Relaxed surfaces of PbSnP2O8 (P21/c)

Miller indices refer to the conventional cell with roughly a = 4.9 Å, b = 15.1 Å, c = 10.0 Å, beta = 116.8°. A slab's termination, or an adsorbate's site, needn't be the most stable one. Unless it was free, the lattice is the bulk crystal's, which may come from another functional.

A (14-1) slab (128 O, 32 P, 16 Pb and 16 Sn atoms), relaxed in r2SCAN+rVV10 with the first 84 atoms held:
192
Lattice="8.8529 0 0 -1.0608 24.1631 0 0 0 27.1111" pbc="T T F"
O 2.169 7.569 11.242
O 4.756 8.993 11.171
O 5.479 0.995 11.429
P 0.653 7.269 11.438
O 7.138 13.083 11.424
O 7.613 16.617 11.365
Sn 8.224 4.182 11.528
O 0.338 24.075 11.493
Pb 7.541 10.378 11.599
P 5.636 13.281 11.631
Sn 4.128 16.154 11.611
P 6.981 1.141 11.676
P 2.58 19.069 11.651
Pb 4.28 22.221 11.78
O 4.738 3.82 11.909
O 4.458 6.268 11.858
O 1.064 18.801 11.888
O 0.481 21.64 11.976
O 7.311 2.523 12.225
O 6.728 5.362 12.313
O 3.334 17.895 12.343
O 3.054 20.343 12.292
Pb 3.513 1.942 12.421
P 0.811 23.022 12.525
P 5.212 5.094 12.55
Sn 3.665 8.009 12.59
P 2.156 10.882 12.57
Pb 0.251 13.785 12.602
O 7.454 0.089 12.708
Sn -0.432 19.981 12.673
O 0.179 7.546 12.836
O 0.654 11.08 12.777
P 7.139 16.894 12.763
O 2.314 23.169 12.772
O 3.037 15.17 13.03
O 5.623 16.594 12.959
O 5.305 13.44 13.11
O 2.838 12.106 13.22
O 7.33 18.351 13.241
O 6.867 21.176 13.232
O 2.63 9.605 13.307
O 0.164 4.421 13.402
O 7.893 15.913 13.709
O 5.427 10.729 13.804
O 0.727 1.983 13.87
O 5.219 8.227 13.891
O 0.13 23.32 13.879
O 2.752 6.893 14.001
O 5.021 5.164 14.081
O 2.434 3.74 14.152
P 0.918 3.439 14.348
O 7.403 9.253 14.334
O 7.878 12.788 14.275
O 4.683 21.328 14.339
Sn 8.489 0.353 14.438
O 0.603 20.245 14.403
Pb 7.806 6.548 14.509
P 5.901 9.452 14.541
Sn 4.393 12.325 14.521
P 2.845 15.24 14.561
P 6.185 21.474 14.586
Pb 4.545 18.392 14.69
O 4.723 2.438 14.768
O 1.329 14.971 14.798
O 3.943 24.154 14.819
O 0.746 17.81 14.886
O 6.515 22.857 15.135
O 6.993 1.533 15.223
O 3.319 16.513 15.202
O 3.599 14.066 15.253
Pb 2.717 22.276 15.331
P 1.077 19.193 15.435
P 5.477 1.264 15.46
Sn 3.93 4.18 15.5
P 2.422 7.052 15.48
Pb 0.516 9.956 15.512
Sn -0.166 16.152 15.583
O 6.659 20.422 15.618
O 0.444 3.716 15.746
O 0.919 7.251 15.687
P 7.404 13.065 15.673
O 2.579 19.339 15.682
O 3.302 11.341 15.94
O 5.888 12.765 15.869
O 7.502 4.678 7.246
O -0.438 11.992 7.355
O 2.652 23.609 7.558
O -0.06 9.507 7.809
O 4.553 18.066 7.908
O 5.373 15.634 8.197
P 0.217 11.016 8.314
O 2.931 21.157 8.3
O 1.735 11.158 8.374
O 6.274 20.369 8.403
P 6.833 4.861 8.533
O 1.922 3.695 8.636
O 5.309 4.64 8.6
O 6.943 17.563 8.592
P 2.372 22.604 8.645
Pb 7.451 13.647 8.709
O 3.068 13.695 8.713
P 5.513 17.018 8.706
Sn 7.798 8.125 8.782
Pb 4.869 1.106 8.911
O 1.015 1.331 8.871
Sn 4.229 19.726 8.904
O 6.988 6.421 9.05
O 4.295 7.796 8.951
O 4.195 10.316 9.002
O 0.829 22.499 8.959
O 0.677 14.771 9.066
O 6.337 9.285 9.349
Pb 3.493 5.574 9.482
P 1.715 2.567 9.583
P 4.791 9.038 9.615
O 7.418 4.025 9.72
O -0.408 11.267 9.7
Sn 3.141 11.862 9.691
P 2.051 14.407 9.66
Pb -0.001 17.521 9.669
P 6.675 20.732 9.836
Sn -0.566 23.801 9.773
O 3.122 23.11 9.901
O 6.993 22.244 9.958
O 3.096 1.981 10.068
O 2.756 19.023 10.112
O 5.026 17.287 10.182
O 7.673 0.765 10.331
O 2.577 15.707 10.307
O -0.081 8.31 10.501
O 5.281 20.428 10.541
O 7.726 19.886 10.579
O 1.887 13.264 10.719
O 0.982 2.962 10.908
O 0.395 5.858 10.91
O 4.885 12.148 10.891
O 5.227 14.599 10.944
O 2.452 10.644 11.101
O 5.605 9.69 16.01
O 2.83 5.735 16.167
O 3.172 8.186 16.22
O 7.663 14.476 16.201
O 7.075 17.372 16.203
O 6.17 7.07 16.392
O 0.331 0.448 16.532
O 8.138 12.024 16.61
O 1.716 24.069 16.57
O 5.48 4.627 16.804
O 0.384 19.569 16.78
O 3.031 3.047 16.929
O 5.301 1.311 16.999
O 4.961 18.353 17.043
O 3.874 21.387 17.21
O 0.003 22.252 17.153
Sn 7.563 20.696 17.338
P 0.322 23.765 17.275
Pb 8.059 2.813 17.442
Sn 4.916 8.471 17.42
O -0.388 9.066 17.411
O 0.639 16.309 17.392
P 6.006 5.926 17.451
P 3.266 11.296 17.496
P 6.343 17.767 17.529
Pb 4.564 14.759 17.629
O 1.72 11.049 17.762
O 7.38 5.563 18.045
O 3.862 10.017 18.109
O 1.069 13.913 18.061
Sn 3.829 0.608 18.207
O 3.762 12.537 18.16
O 7.043 19.002 18.24
Pb 3.188 19.228 18.2
O 6.167 21.998 18.152
Sn 0.259 12.209 18.329
P 2.544 3.315 18.405
O 4.989 6.639 18.398
Pb 0.606 6.686 18.402
O 1.115 2.771 18.519
O 2.748 15.694 18.511
O 6.136 16.639 18.475
P 4.625 21.893 18.467
P 1.224 15.473 18.579
O 6.322 9.176 18.737
O 0.722 24.128 18.709
P 7.841 9.318 18.797
O 4.065 23.34 18.811
O 2.685 4.7 18.914
O 3.504 2.268 19.203
O 8.118 10.826 19.302
O 4.344 20.888 19.553
O -0.357 8.342 19.756
O 0.555 15.656 19.865

A (12-1) slab (96 O, 24 P, 12 Pb and 12 Sn atoms), relaxed in r2SCAN+rVV10 with the first 56 atoms held:
144
Lattice="8.8529 0 0 -0.5304 17.5005 0 0 0 27.5614" pbc="T T F"
Pb 3.247 16.795 11.429
O 0.43 1.958 11.529
O 3.567 9.328 11.621
Pb 0.781 7.88 11.678
O 5.286 2.885 11.922
Pb 8.072 4.333 11.865
O 8.423 10.255 12.015
Pb 5.075 12.919 12.115
O 5.836 7.724 12.272
O 7.189 15.143 12.316
O 2.699 1.565 12.463
O 1.277 12.436 12.493
P 2.687 5.131 12.614
P 1.607 13.923 12.552
P 1.184 1.347 12.747
O 1.185 5.388 12.743
O 3.109 14.142 12.736
O 3.369 6.502 12.819
O 0.462 17.316 12.781
P 3.375 9.904 13.042
O 3.849 11.318 13.223
O 1.86 9.729 13.355
O 4.989 0.543 13.476
Sn 4.195 2.429 13.587
O 8.408 7.496 13.587
O 3.16 4.172 13.734
Sn 0.364 11.103 13.702
O 0.925 14.654 13.729
O 5.958 5.397 13.828
O 7.662 12.417 13.832
Sn 8.224 15.967 13.859
O 0.71 2.074 13.974
Sn 4.923 7.141 13.974
O 4.129 9.027 14.085
O 6.728 17.341 14.207
O 4.738 15.753 14.338
P 5.212 17.167 14.52
O 5.75 3.067 14.742
O 7.933 4.182 14.819
P 7.935 8.222 14.814
O 8.126 9.755 14.78
O 5.479 12.928 14.825
P 6.431 4.438 14.948
P 6.981 13.148 15.01
O 6.419 8.004 15.098
O 7.311 14.635 15.068
O 1.399 11.928 15.246
O 3.282 1.846 15.289
Pb 3.513 14.151 15.447
O 0.164 16.815 15.547
O 3.832 6.685 15.639
Pb 1.046 5.237 15.696
O 5.551 0.241 15.94
Pb 8.337 1.689 15.883
O -0.164 7.612 16.033
Pb 5.34 10.275 16.133
O 1.872 16.441 6.92
O 2.147 7.944 7.084
O 0.042 4.611 7.53
Pb 0.686 9.817 7.494
O 2.52 11.264 7.54
Pb 3.95 15.629 7.73
O 0.59 14.767 8.196
O 3.432 13.529 8.274
P 1.188 16.218 8.252
O 2.398 4.187 8.402
O 4.029 8.965 8.366
P 2.727 8.094 8.46
O 0.676 2.403 8.616
P 0.819 4.025 8.625
P 2.861 12.181 8.687
O 0.088 17.179 8.712
O 3.09 6.828 9.272
O 1.712 8.891 9.325
O 2.366 16.207 9.288
O 4.87 3.323 9.439
O 8.039 10.212 9.488
O 1.551 12.348 9.542
Sn 3.765 4.973 9.574
O 3.921 11.563 9.698
Sn 8.603 1.185 9.803
Sn 0.142 13.722 9.816
O 7.331 14.86 9.824
O 6.025 8.188 9.882
Sn 4.727 9.713 10.046
O 6.969 2.317 10.147
O 0.522 4.495 10.055
O 4.842 0.954 10.27
P 5.44 2.326 10.468
O 5.379 5.83 10.557
P 7.674 10.853 10.776
O 7.841 12.401 10.763
O 5.192 15.541 10.822
O 7.121 17.189 10.809
P 6.225 7.069 10.926
P 6.699 15.719 10.938
O 7.688 6.645 10.962
O 6.135 10.721 11.094
O 3.021 4.457 11.302
O 1.132 14.634 11.264
O 6.097 5.113 16.26
O 7.456 12.436 16.297
O 2.453 16.35 16.467
P 2.893 2.501 16.635
O 1.43 2.925 16.6
P 1.889 11.352 16.623
O 3.396 11.529 16.739
O 1.467 9.881 16.753
O 0.747 14.67 16.799
P 0.913 16.217 16.785
O 3.739 3.739 17.005
P 3.678 7.244 17.093
O 4.276 8.616 17.292
O 2.149 7.253 17.414
O 8.596 5.074 17.506
Sn 3.861 17.357 17.515
O 3.093 1.382 17.679
O 1.257 12.21 17.737
Sn 8.446 13.348 17.746
Sn 0.515 8.385 17.758
O 4.666 15.507 17.864
Sn 5.353 4.597 17.987
O 7.037 14.722 18.019
O 4.248 6.247 18.123
O 0.548 16.858 18.074
O 7.406 0.678 18.236
O 6.028 2.742 18.289
O 6.222 10.863 18.274
O 8.5 9.891 18.849
P 8.299 5.544 18.936
O 8.442 7.166 18.946
P 5.727 14.889 18.874
P 6.391 1.476 19.102
O 5.089 0.605 19.195
O 6.72 5.383 19.159
P 7.4 10.852 19.309
O 5.155 13.541 19.288
O 7.998 12.304 19.365
Pb 4.638 11.441 19.831
O 0.224 4.959 20.031
O 6.068 15.806 20.021
Pb 7.901 17.254 20.067
O 6.971 1.626 20.478
O 6.715 10.629 20.641

A (010) slab (64 O, 16 P, 8 Pb and 8 Sn atoms), relaxed in r2SCAN+rVV10 with the first 56 atoms held:
96
Lattice="4.8169 0 0 0.4874 8.8395 0 0 0 45.4725" pbc="T T F"
O 3.494 7.747 14.52
O 4.597 1.413 14.889
P 1.266 1.805 15.074
O 1.382 3.303 15.359
O 3.922 5.536 15.493
P 4.038 7.034 15.778
O 0.707 7.426 15.964
O 1.81 1.092 16.333
Pb 3.66 3.582 16.857
O 3.289 7.406 17.052
Sn 1.599 8.414 17.501
O 1.925 4.905 17.585
O 4.349 0.754 18.035
O 1.053 6.946 18.84
P 1.326 5.413 18.866
O 4.75 4.734 19.025
O 2.098 0.315 19.137
P 3.491 0.993 19.296
O 3.218 2.526 19.323
O 2.185 5.174 20.128
O 4.089 0.485 20.577
Sn 3.764 3.994 20.662
O 0.636 2.987 21.11
Pb 1.496 8.001 21.306
O 4.462 5.512 21.83
O 2.872 3.007 22.199
P 1.386 2.615 22.384
O 1.27 1.116 22.669
O 4.034 7.723 22.803
P 3.919 6.225 23.088
O 2.432 5.833 23.274
O 0.842 3.327 23.643
Pb 3.809 0.838 24.167
O 4.668 5.853 24.362
Sn 1.54 4.846 24.811
O 1.215 8.354 24.895
O 3.12 3.666 25.345
O 2.087 6.313 26.15
P 1.814 7.847 26.176
O 3.206 8.525 26.335
O 0.554 4.105 26.447
O 4.251 1.894 26.632
P 3.978 3.427 26.606
O 0.955 8.086 27.437
O 3.38 3.935 27.887
Sn 3.705 0.426 27.971
O 2.016 1.433 28.42
Pb 1.644 5.258 28.616
O 3.494 7.747 29.14
O 4.597 1.413 29.509
P 1.266 1.805 29.694
O 1.382 3.303 29.979
O 3.922 5.536 30.113
P 4.038 7.034 30.398
O 0.707 7.426 30.584
O 1.81 1.092 30.953
O 4.337 6.838 7.646
O 4.874 4.425 8.624
P 4.043 5.742 8.641
O 2.525 5.475 8.659
Pb 4.229 8.608 9.296
O 4.495 6.328 10.044
Sn 1.359 4.902 10.177
O 1.495 8.38 10.201
O 2.853 3.592 10.703
O 2.01 6.271 11.553
P 1.887 7.819 11.563
O 0.339 4.092 11.701
O 3.315 8.362 11.773
P 3.786 3.371 11.909
O 4.129 1.866 11.961
O 0.988 8.156 12.752
O 3.253 3.896 13.221
Sn 3.713 0.442 13.347
O 2.005 1.417 13.802
Pb 1.616 5.249 13.996
Pb 3.688 3.59 31.476
O 3.299 7.423 31.67
Sn 1.591 8.398 32.125
O 2.051 4.944 32.251
O 4.316 0.684 32.721
O 1.176 6.973 33.511
P 1.518 5.469 33.563
O 1.989 0.477 33.699
O 4.965 4.748 33.771
P 3.417 1.021 33.91
O 3.294 2.569 33.919
O 2.451 5.247 34.77
O 3.809 0.46 35.272
Sn 3.945 3.937 35.296
O 0.809 2.512 35.428
Pb 1.075 0.232 36.176
P 1.261 3.097 36.831
O 2.78 3.365 36.813
O 0.43 4.414 36.848
O 0.968 2.001 37.826
